Relaxed structures: AlAs0.5625P0.4375/Al0.9375Ga0.0625As0.9375P0.0625 on GaAs(001)

Each layer is strained to the substrate's lattice, and an alloy is one quasirandom cell.

A superlattice of the two layers (Al47As38GaP10), relaxed in r2SCAN:
96
Lattice="7.9917 0 0 0 7.9917 0 0 0 33.4544" pbc="T T T"
Al 0.002 4.003 0.649
Al 3.994 3.995 0.641
Al 4.034 0.001 0.68
Al 7.952 7.985 0.688
As 5.989 4.002 2.046
P 5.988 7.985 2.046
As 2.003 4.003 2.066
As 2.003 7.985 2.064
Al 5.991 1.956 3.398
Al 5.957 6.035 3.427
Al 1.999 1.996 3.465
Al 2.039 5.997 3.493
As 4.02 1.992 4.841
As 7.966 1.991 4.842
P 4.023 6.001 4.821
As 7.969 6 4.835
Al 4.049 4.048 6.194
Al 7.938 4 6.244
Al 4.043 7.94 6.203
Al 7.944 7.988 6.254
As 2.014 4.012 7.584
P 5.977 4.012 7.59
As 2.014 7.976 7.584
P 5.977 7.976 7.591
Al 5.946 1.998 8.889
Al 5.989 5.994 8.934
Al 2.048 1.992 8.969
Al 2.001 6 9.014
P 4.022 1.99 10.292
As 7.968 1.991 10.291
P 4.02 6.001 10.291
P 7.967 6.002 10.289
Al 4.011 3.999 11.591
Al 7.979 4.046 11.637
Al 4.047 7.988 11.624
Al 7.939 7.942 11.67
As 2.015 4.013 13.01
As 5.978 4.011 13.035
As 2.013 7.975 13.005
P 5.977 7.974 13.027
Al 2.001 1.994 14.394
Al 5.99 1.952 14.369
Al 2.051 5.998 14.445
Al 5.942 6.037 14.42
As 4.002 1.99 15.797
As 7.985 1.989 15.79
P 4.003 6.003 15.812
As 7.986 6.002 15.791
Al 4.005 4.035 17.165
Al 7.983 3.998 17.193
Al 0.001 7.989 17.211
Al 3.995 7.954 17.182
As 2.004 4.001 18.588
As 5.987 4.001 18.604
As 2.006 7.987 18.61
As 5.986 7.987 18.61
Al 2.002 2.004 20.012
Al 5.99 2 20.017
Al 1.996 5.988 20.018
Al 5.995 5.992 20.023
As 0.001 1.999 21.435
As 3.995 1.995 21.429
As 0.001 5.993 21.432
As 3.995 5.996 21.428
Al 3.995 0 22.845
Ga 3.996 3.996 22.84
Al 0 4.003 22.85
Al 0.001 7.985 22.852
As 2.002 4.005 24.263
As 5.99 4.005 24.263
As 2.004 7.983 24.263
As 5.987 7.983 24.262
Al 2.003 1.998 25.658
Al 5.989 1.999 25.659
Al 2.042 5.994 25.693
Al 5.949 5.993 25.694
As 0.001 2.001 27.066
As 3.995 2 27.071
As 0.001 5.991 27.062
P 3.995 5.992 27.069
Al 3.993 4.038 28.444
Al 3.996 7.95 28.437
Al 0.003 3.999 28.479
Al 0 7.989 28.47
As 2.007 4.002 29.887
As 5.985 4.002 29.871
As 2.006 7.986 29.866
As 5.986 7.986 29.867
Al 2.002 1.987 31.289
Al 5.99 1.997 31.279
Al 1.999 6.005 31.297
Al 5.993 5.995 31.287
As 4.001 1.987 32.702
As 7.987 1.988 32.703
As 4.001 6.004 32.705
As 7.987 6.005 32.703
